Relaxed structures: amorphous C59H41 at 1.643 g/cm³

A learned potential made each cell by melting and quenching, and DFT then relaxed it at 0 K.

A cell of the glass, at a fixed density (C83H58), relaxed in r2SCAN+rVV10:
141
Lattice="10.2174 0 0 0 10.2174 0 0 0 10.2174" pbc="T T T"
C 1.725 4.611 0.002
H 2.53 3.89 0.114
C 5.001 4.532 0.21
H 3.307 2.286 0.286
C 1.927 8.14 0.329
C 4.105 6.936 0.413
C 9.729 8.468 0.386
C 8.681 7.341 0.671
H 7.917 10.142 0.696
C 7.801 4.53 0.764
H 6.213 9.838 0.787
C 6.881 3.343 0.982
H 6.514 6.187 1.062
C 7.347 8.069 1.082
H 0.656 5.989 1.202
C 6.327 7.227 1.253
C 7.172 9.569 1.251
H 9.795 0.932 1.443
C 3.334 2.351 1.37
C 1.26 5.104 1.352
C 5.464 3.898 1.537
C 4.91 7.521 1.547
H 4.755 8.588 1.48
H 1.271 2.563 1.589
C 0.359 0.217 1.686
H 7.314 2.603 1.665
C 0.122 8.956 1.72
C 1.585 8.416 1.759
H 0.637 4.392 1.893
C 8.403 5.169 1.882
C 8.944 6.423 1.897
C 1.637 0.554 1.976
C 4.379 2.883 2.026
H 2.083 5.385 2.001
C 2.06 1.992 2.098
H 3.618 5.234 2.293
C 2.384 9.573 2.336
H 4.705 0.699 2.399
H 1.659 7.517 2.362
H 7.033 1.01 2.613
H 9.591 2.759 2.742
C 7.124 10.139 2.707
H 8.451 4.59 2.791
C 5.543 4.687 2.884
C 4.363 7.046 2.872
H 6.443 5.274 2.954
C 9.797 8.364 2.997
C 4.253 5.585 3.112
C 9.474 7.032 3.078
C 3.5 9.307 3.087
C 4.717 10.065 3.064
H 8.055 9.931 3.234
C 5.932 9.608 3.427
C 4.435 2.759 3.482
C 2.029 2.301 3.588
C 3.581 7.908 3.565
H 7.45 6.101 3.742
C 9.741 2.826 3.819
H 7.609 2.894 3.934
C 5.353 3.649 3.966
H 6.045 8.72 4.043
H 2.944 4.29 4.137
C 3.297 2.154 4.234
C 0.794 2.577 4.292
C 9.942 8.917 4.307
C 3.452 5.213 4.389
C 2.517 7.456 4.441
H 0.098 9.923 4.454
C 8.448 3.15 4.594
C 9.338 6.642 4.584
C 7.935 6.001 4.699
C 2.348 6.151 4.732
H 1.774 8.193 4.704
C 8.083 4.551 5.289
C 9.674 7.975 5.258
H 8.37 2.465 5.448
H 0.918 2.704 5.367
C 5.462 4.048 5.407
C 1.292 5.473 5.438
C 10.17 5.595 5.398
H 6.024 6.863 5.429
H 5.639 1.187 5.526
C 3.452 1.501 5.463
H 1.445 0.699 5.632
C 4.223 4.935 5.683
C 6.881 6.28 5.773
C 4.662 0.948 5.931
H 9.718 0.496 5.951
H 5.356 3.138 5.998
H 1.641 4.608 5.996
C 6.702 4.747 5.967
H 2.83 9.067 5.976
C 9.21 4.815 6.222
H 4.505 5.873 6.17
C 2.314 0.889 6.255
H 3.552 4.416 6.377
H 7.272 6.744 6.683
C 10.094 7.981 6.697
H 8.413 9.871 6.668
H 0.789 7.379 6.784
C 2.928 9.817 6.787
C 4.417 10.083 6.754
C 9.378 0.121 6.935
H 6.715 4.482 7.022
H 2 1.556 7.074
H 6.32 9.118 7.138
H 9.343 7.39 7.259
C 5.245 9.108 7.302
C 0.052 9.263 7.41
C 9.279 4.487 7.56
C 9.148 1.321 7.756
H 1.014 5.415 7.845
H 7.081 0.997 7.859
H 9.993 1.952 8.023
C 2.43 9.15 8.025
C 7.898 1.692 8.065
C 4.677 8.144 8.108
C 0.308 4.689 8.252
H 5.051 3.833 8.392
C 1.015 9.373 8.545
C 8.192 4.11 8.585
H 5.326 7.417 8.583
C 3.32 8.238 8.586
C 7.568 2.901 8.755
H 0.943 0.16 8.993
H 9.352 6.542 8.977
H 7.662 6.972 9.019
H 3.849 5.618 9.077
H 0.663 7.344 9.089
C 5.366 3.706 9.425
C 0.611 4.1 9.416
C 8.462 6.484 9.601
C 8.077 5.036 9.726
H 2.122 5.463 9.68
C 0.732 8.279 9.657
C 6.479 2.781 9.803
H 10.181 3.33 9.834
H 6.165 1.731 9.879
C 3.09 7.768 9.963
C 4.287 5.724 10.07
H 9.153 9.275 10.148

A cell of the glass, at a fixed density (C83H58), relaxed in r2SCAN+rVV10:
141
Lattice="10.2174 0 0 0 10.2174 0 0 0 10.2174" pbc="T T T"
H 4.543 2.91 0.061
H 6.742 3.728 0.066
C 0.354 1.961 0.326
C 7.064 2.73 0.323
H 2.902 7.222 0.414
C 3.159 9.738 0.547
C 1.747 10.134 0.469
H 0.108 6.811 0.637
H 8.147 6.47 0.673
H 9.762 1.399 0.789
H 7.13 10.046 0.893
C 4.26 3.391 0.992
H 3.195 3.629 0.956
H 4.816 4.324 1.021
H 10.029 9.399 1.036
H 0.778 2.625 1.101
H 1.118 8.232 1.101
C 5.298 8.308 1.317
C 0.864 9.27 1.335
H 6.476 6.466 1.446
C 7.323 2.538 1.628
C 7.665 0.063 1.798
H 5.217 1.66 1.847
H 3.924 5.551 1.844
C 3.616 9.896 1.874
H 6.823 4.576 1.972
C 5.982 7.278 1.95
C 4.623 2.497 2.224
C 7.809 1.306 2.277
H 10.002 7.062 2.33
C 4.727 9.189 2.284
H 2.599 6.572 2.397
H 8.062 9.432 2.352
C 6.873 3.649 2.554
C 2.879 0.684 2.691
C 3.412 5.906 2.725
C 0.92 9.472 2.828
C 3.43 1.924 2.926
H 9.573 4.702 2.94
C 5.496 3.337 3.114
H 2.904 5.079 3.235
H 9.57 1.933 3.27
C 1.676 0.271 3.374
H 7.557 3.857 3.378
C 5.667 7.251 3.378
C 10.083 7.328 3.374
C 8.599 1.501 3.533
C 4.301 6.653 3.628
H 7.445 6.132 3.749
C 0.259 8.6 3.739
C 5.27 8.822 3.656
H 6.176 9.39 3.906
H 8.771 0.548 4.03
C 2.932 2.625 4.034
C 9.675 4.992 3.983
H 8.132 2.182 4.242
H 0.864 2.86 4.16
C 5.059 3.823 4.302
C 9.937 6.276 4.321
C 6.744 6.724 4.34
C 1.278 0.873 4.64
C 3.706 7.422 4.634
C 1.651 2.322 4.731
H 9.555 4.227 4.744
H 7.328 7.577 4.716
C 4.268 8.679 4.738
C 3.73 3.455 4.776
H 6.027 1.778 5.095
C 0.168 9.014 5.141
C 6.012 4.417 5.247
C 2.585 6.975 5.308
C 0.503 0.172 5.516
C 6.283 5.873 5.542
H 4.149 0.396 5.66
C 0.09 6.638 5.757
C 1.543 6.566 5.764
H 2.749 9.557 5.847
C 3.84 9.576 5.821
C 6.461 2.096 6.046
C 1.782 3.063 6.043
C 3.072 3.72 6.035
H 5.378 6.335 5.956
C 6.68 3.57 6.066
C 10.083 8.094 6.088
H 7.366 1.518 6.218
H 8.277 6.182 6.226
H 6.245 9.702 6.281
H 9.882 5.959 6.492
C 7.363 5.783 6.634
C 10.13 0.668 6.753
H 5.747 1.817 6.826
C 0.739 3.122 6.944
H 4.713 4.675 6.917
C 7.539 4.316 6.963
C 9.955 2.051 7.087
C 3.676 4.425 7.059
H 4.269 7.94 7.118
C 4.371 9.027 7.164
H 2.417 0.833 7.276
C 5.859 9.379 7.251
H 7.138 6.4 7.504
C 9.859 8.487 7.492
H 6.473 8.535 7.562
C 9.528 9.942 7.609
H 4.028 1.301 7.762
C 8.466 3.795 7.795
C 8.807 2.366 7.85
H 9.061 7.874 7.936
C 0.609 4.206 7.954
H 6.04 10.186 7.956
C 3.121 0.784 8.108
H 0.539 8.245 8.096
C 3.059 4.962 8.168
H 2.527 8.943 8.224
C 3.472 9.503 8.328
C 9.555 4.545 8.41
H 5.704 5.514 8.441
C 1.701 4.914 8.494
C 8.601 0.11 8.568
C 8.13 1.412 8.61
H 6.188 2.226 8.729
H 2.38 2.623 8.897
C 5.097 6.27 8.93
C 3.707 5.947 9.045
H 8.154 9.567 9.202
C 2.594 1.624 9.266
H 6.789 7.438 9.303
C 6.91 1.76 9.411
C 5.7 7.391 9.361
C 9.356 5.466 9.491
C 1.509 5.851 9.571
H 7.226 5.376 9.707
C 3.958 9.228 9.735
H 6.433 0.84 9.76
H 10.167 2.612 9.777
C 2.761 6.466 9.883
H 3.425 1.726 9.956
C 1.463 1.082 10.09
C 8.157 5.785 10.052
C 0.276 6.099 10.063
C 5.036 8.43 10.142

A cell of the glass, at a fixed density (C84H58), relaxed in r2SCAN+rVV10:
142
Lattice="10.256 0 0 0 10.256 0 0 0 10.256" pbc="T T T"
H 9.762 0.652 0.177
H 4.166 5.324 0.496
C 7.604 5.768 0.514
H 9.451 9.131 0.51
H 7.046 4.882 0.824
H 1.99 8.545 0.766
H 3.653 6.972 0.948
C 2.441 3.43 0.995
C 4.62 8.907 0.982
C 0.035 2.849 1.163
C 6.035 0.545 1.281
C 8.015 1.928 1.285
C 4.435 4.817 1.415
C 4.401 7.571 1.436
H 9.23 6.682 1.551
H 7.58 8.553 1.632
C 1.333 3.018 1.738
C 3.677 3.707 1.726
C 8.173 6.473 1.759
H 0.664 7.987 1.768
C 1.623 8.503 1.791
C 5.337 9.712 1.838
H 0.803 0.249 1.854
C 7.136 1.099 1.946
C 9.258 2.276 1.903
H 6.577 3.42 2.085
H 2.513 0.149 2.262
C 5.239 6.969 2.312
C 5.211 5.529 2.379
C 7.669 7.784 2.406
H 2.3 7.884 2.379
C 1.55 9.898 2.366
H 8.208 5.729 2.562
H 2.094 5.62 2.706
H 9.58 8.738 2.841
C 3.91 2.924 2.917
H 10.101 4.838 2.921
C 1.507 2.689 3.09
C 6.303 3.462 3.141
C 6.265 7.761 3.138
H 8.055 10.012 3.167
C 7.452 0.652 3.326
C 9.46 1.999 3.278
C 5.577 9.23 3.277
C 5.167 2.522 3.411
C 5.925 4.892 3.38
C 8.824 8.154 3.365
H 1.303 9.891 3.43
C 2.788 2.509 3.622
H 7.18 3.213 3.732
C 1.611 5.635 3.675
H 9.301 7.246 3.726
C 0.334 5.225 3.81
C 0.449 2.266 3.866
C 6.215 0.19 4.024
H 3.977 7.889 4.009
C 5.154 1.283 4.099
C 8.434 1.491 4.059
C 4.337 8.907 4.075
H 8.545 8.71 4.255
C 6.431 5.647 4.462
H 2.224 5.91 4.526
C 6.476 7.023 4.464
C 4.003 0.9 4.809
C 2.948 1.83 4.845
C 3.699 9.717 4.946
C 9.834 5.135 5.02
H 0.727 7.382 5.028
H 6.44 10.148 5.044
H 9.075 4.359 5.052
C 0.646 2.13 5.244
H 6.817 5.107 5.324
H 2.558 8.019 5.283
H 0.686 9.736 5.316
C 8.489 1.752 5.436
H 7.167 8.775 5.508
C 6.866 7.746 5.624
H 6.344 1.745 5.796
C 1.949 2.064 5.82
C 2.679 8.973 5.796
H 4.043 4.666 5.915
C 9.747 2.097 6.017
H 4.132 6.444 6.001
C 0.372 7.184 6.035
C 9.944 5.965 6.117
C 7.324 1.9 6.222
C 1.269 9.436 6.194
C 3.832 5.541 6.533
H 3.182 8.701 6.721
H 1.333 0.045 6.841
H 2.766 5.572 6.764
C 6.869 7.306 6.904
C 0.575 8.273 6.895
H 9.382 5.68 6.998
H 6.535 6.297 7.12
C 2.169 2.364 7.186
C 9.881 2.494 7.345
H 5.564 10.227 7.35
H 3.81 0.103 7.527
C 7.389 2.397 7.483
H 4.391 5.472 7.468
C 4.785 1.984 7.724
H 7.547 9.177 7.725
C 4.758 0.496 7.887
C 3.49 2.614 7.853
C 0.951 2.7 7.901
H 4.396 8.176 8.027
C 7.215 8.17 7.981
C 8.68 2.669 8.078
C 0.187 8.354 8.238
H 0.414 0.243 8.317
C 6.099 2.603 8.289
H 5.957 3.69 8.4
H 9.32 6.551 8.517
H 1.45 5.789 8.555
H 2.768 8.53 8.65
H 6.573 5.802 8.921
C 3.79 8.253 8.934
C 0.097 9.631 8.88
C 3.437 3.355 9.045
C 10.066 7.146 9.038
C 1.02 3.091 9.245
H 3.739 7.249 9.348
C 7.134 7.824 9.28
C 4.884 0.184 9.378
C 0.987 6.26 9.425
C 8.81 2.847 9.46
H 4.371 3.553 9.552
C 6.475 2.03 9.65
C 2.297 3.403 9.83
C 6.705 6.489 9.763
H 9.57 7.472 9.95
C 4.395 9.247 9.871
C 10.097 3.022 10.026
H 1.749 6.827 9.956
H 7.381 8.579 10.019
H 0.639 5.471 10.096
C 9.821 9.892 10.091
C 5.732 0.975 10.2
C 7.703 2.374 10.237
H 8.469 5.374 10.228
H 5.715 6.602 10.208

A cell of the glass, at a fixed density (C83H58), relaxed in r2SCAN+rVV10:
141
Lattice="10.2174 0 0 0 10.2174 0 0 0 10.2174" pbc="T T T"
H 8.243 0.11 0.038
C 5.419 7.605 0.03
C 3.524 0.653 0.227
H 6.818 1.628 0.252
H 3.494 9.78 0.28
C 1.048 3.463 0.357
H 1.367 9.048 0.413
H 3.06 3.324 0.478
H 7.127 9.08 0.546
C 5.063 3.598 0.772
H 9.501 8.382 0.877
C 4.416 1.166 1.134
H 7.428 3.836 1.082
C 4.564 4.921 1.059
H 5.21 7.524 1.099
H 1.108 6.647 1.217
C 0.723 3.99 1.541
H 10.005 0.135 1.626
C 4.672 2.525 1.635
H 4.943 0.397 1.696
H 1.586 0.536 1.711
H 9.988 3.687 1.965
C 1.682 6.229 2.045
C 7.681 3.831 2.128
C 0.724 0.075 2.176
H 7.819 5.918 2.245
C 1.533 4.925 2.324
C 4.45 5.239 2.419
H 7.729 2.866 2.627
H 4.171 9.353 2.637
C 2.642 7.125 2.705
C 7.955 4.972 2.769
H 9.785 7.237 2.931
C 4.418 2.795 2.998
C 4.004 6.586 2.984
C 2.329 8.428 3.026
C 0.958 9.006 2.989
H 2.038 4.513 3.201
C 9.94 8.251 3.276
C 4.629 4.162 3.374
C 3.459 9.328 3.476
H 8.845 0.838 3.584
C 0.673 0.173 3.661
C 3.089 0.543 3.895
H 9.496 3.116 3.937
C 4.819 7.25 3.86
C 8.991 8.966 3.939
C 4.153 1.647 4.117
C 8.559 5.031 4.101
H 6.884 9.27 4.15
C 9.459 0.175 4.224
H 5.146 1.162 4.216
C 7.671 8.521 4.218
C 1.813 0.846 4.275
C 6.037 6.636 4.424
C 7.337 7.199 4.511
C 4.288 8.512 4.544
C 9.288 3.978 4.557
C 4.923 4.412 4.749
H 5.141 9.147 4.799
C 8.423 6.25 4.876
H 1.416 2.864 5.035
C 5.772 5.454 5.226
C 1.499 1.821 5.392
C 3.817 2.32 5.422
H 3.187 6.059 5.428
C 9.396 0.753 5.617
H 9.692 3.969 5.56
C 4.267 3.557 5.661
H 1.761 6.994 5.802
H 0.027 5.892 5.896
C 9.349 6.51 5.91
C 3.625 8.15 5.925
C 0.207 1.486 6.075
C 2.81 6.857 6.079
H 7.239 0.762 6.205
H 2.94 8.979 6.161
C 2.743 1.782 6.344
C 6.332 5.411 6.501
H 4.994 10.091 6.503
H 2.898 0.739 6.622
H 4.003 4.005 6.595
C 8.236 0.761 6.656
H 5.606 7.684 6.711
H 8.342 2.917 6.768
H 6.98 6.229 6.798
C 9.217 7.409 6.928
H 8.291 7.96 6.979
C 4.676 8.113 7.097
H 5.97 3.428 7.168
H 2.411 3.689 7.21
H 0.964 8.019 7.341
C 8.567 2.086 7.446
C 10.121 1.951 7.486
C 2.582 2.676 7.532
C 3.023 6.464 7.521
C 4.912 9.553 7.46
C 5.952 4.455 7.553
C 8.418 9.937 7.713
H 0.361 2.89 7.77
H 4.894 4.658 7.758
H 1.458 5.043 7.804
C 0.097 7.657 7.909
H 3.987 9.922 7.916
C 4.077 7.147 8.129
C 2.355 5.479 8.229
C 0.362 0.738 8.292
H 4.889 1.502 8.314
H 7.158 8.255 8.306
C 9.663 9.911 8.286
C 6.043 10.055 8.319
H 0.431 6.723 8.367
C 7.324 9.318 8.562
C 5.828 1.096 8.675
C 2.584 2.484 8.861
C 8.02 2.474 8.879
C 7.968 3.98 8.941
H 10.015 4.545 8.867
C 8.977 4.837 8.894
H 8.767 5.895 8.887
H 4.854 3.16 8.992
C 6.547 4.445 8.963
C 10.118 8.706 9.019
C 1.499 0.35 9.075
H 2.079 8.483 9.144
C 2.873 4.955 9.418
H 6.464 5.424 9.431
C 2.575 1.145 9.465
C 6.614 2.052 9.48
C 4.454 6.799 9.452
C 1.291 9.133 9.547
H 8.774 2.103 9.584
C 5.714 3.326 9.649
C 2.391 3.604 9.887
H 8.69 7.327 9.967
H 5.363 8.654 9.964
C 7.883 9.322 10.019
H 0.353 2.753 10.136
C 3.955 5.619 10.054
H 6.451 7.27 10.105
C 9.058 8.35 10.097

A cell of the glass, at a fixed density (C84H58), relaxed in r2SCAN+rVV10:
142
Lattice="10.256 0 0 0 10.256 0 0 0 10.256" pbc="T T T"
C 8.075 5.441 0.05
C 8.99 0.731 0.055
C 0.847 4.735 0.057
C 5.56 6.212 0.158
H 1.618 3.998 0.265
C 0.039 0.283 0.372
H 8.505 4.487 0.367
C 4.127 3.484 0.471
H 8.149 0.286 0.571
C 3.604 8.306 0.635
C 2.537 9.252 0.704
C 3.509 2.248 0.769
H 9.55 6.835 0.773
C 4.399 5.962 0.894
H 0.402 5.026 1.01
C 8.53 6.517 0.993
H 7.9 7.405 0.951
C 3.949 4.624 1.278
C 3.521 7.077 1.285
C 0.25 9.667 1.444
C 1.41 8.896 1.496
H 7.893 2.641 1.907
H 6.16 2.957 1.927
C 2.903 2.082 1.989
H 8.501 6.131 2.01
C 2.457 6.841 2.216
H 2.466 1.128 2.252
C 1.406 7.763 2.341
H 0.133 1.966 2.409
C 3.071 4.478 2.381
C 9.46 9.528 2.401
C 7.043 2.844 2.562
H 6.899 10.062 2.675
C 2.688 3.189 2.826
H 4.558 0.274 2.942
C 8.886 0.433 2.873
C 2.33 5.585 2.864
H 7.205 3.821 3.031
C 0.228 7.46 3.108
C 9.311 8.272 3.072
H 4.546 8.782 3.222
C 9.857 1.522 3.256
C 7.5 0.422 3.365
H 3.083 9.681 3.448
C 6.818 1.735 3.551
H 7.248 8.414 3.63
C 4.164 9.746 3.59
C 8.164 7.866 3.742
H 1.017 10.249 3.709
H 9.328 2.33 3.763
C 1.277 5.356 3.753
C 0.183 6.267 3.848
H 5.533 7.019 3.765
C 1.936 3.055 4.024
H 5.154 3.75 4.069
C 0.605 0.855 4.241
H 7.46 10.144 4.331
H 8.706 3.877 4.448
H 2.725 1.163 4.456
C 5.9 1.783 4.519
C 1.228 4.143 4.488
C 9.265 5.886 4.517
C 8.121 6.676 4.465
C 1.814 1.721 4.667
H 2.46 8.278 4.828
C 5.15 3.016 4.876
C 5.63 6.979 4.869
C 4.574 9.952 4.999
H 4.117 2.805 5.152
C 9.162 4.559 5.2
C 6.917 6.295 5.18
H 5.66 8.042 5.179
H 9.463 9.756 5.225
C 5.566 0.605 5.36
C 10.132 0.328 5.468
H 4.607 5.183 5.471
C 4.476 6.253 5.455
C 0.259 4.044 5.561
H 1.791 1.847 5.747
H 5.631 3.474 5.746
C 2.863 8.146 5.839
H 9.543 1.129 5.927
C 3.33 6.717 5.983
C 3.85 9.303 6.133
C 7.032 5.377 6.191
H 0.582 10.224 6.226
C 8.184 4.577 6.329
H 0.482 6.779 6.314
H 2.011 8.29 6.505
H 3.146 10.113 6.459
C 6.257 0.403 6.556
C 2.417 5.784 6.675
H 7.107 1.048 6.767
C 0.499 3.566 6.82
H 3.823 4.226 6.911
H 6.223 5.246 6.909
C 2.775 4.488 6.971
H 8.408 8.426 6.95
C 1.107 6.325 7.081
C 4.704 9.03 7.341
C 1.839 3.459 7.379
C 8.378 3.694 7.356
C 5.953 9.596 7.436
H 8.688 10.124 7.382
C 9.642 3.126 7.601
H 5.349 2.604 7.654
H 3.583 1.042 7.816
C 8.397 9.155 7.77
H 7.563 3.547 8.049
C 2.075 2.412 8.27
C 0.674 6.38 8.347
H 3.758 7.322 8.255
C 7.018 9.173 8.428
C 4.657 2.715 8.481
H 9.956 6.837 8.521
C 3.968 8.381 8.456
H 2.978 8.865 8.497
H 9.151 8.862 8.507
C 3.448 1.841 8.559
C 9.894 2.181 8.614
H 7.573 7.102 8.818
C 0.966 1.751 8.886
H 7.793 1.81 8.956
C 6.804 7.826 9.037
H 7.035 9.92 9.238
C 8.798 1.612 9.306
H 8.478 5.586 9.296
H 2.462 5.724 9.265
C 4.977 3.451 9.552
C 1.43 5.943 9.551
H 0.087 4.236 9.722
H 7.098 3.239 9.803
C 6.291 3.96 9.826
C 5.761 7.508 9.83
C 4.638 8.487 9.836
C 1.16 0.712 9.862
C 3.542 1.169 9.946
H 5.082 9.479 9.921
H 4.537 0.72 9.987
C 2.432 0.197 10.19
C 6.593 5.201 10.207
H 1.462 6.805 10.221
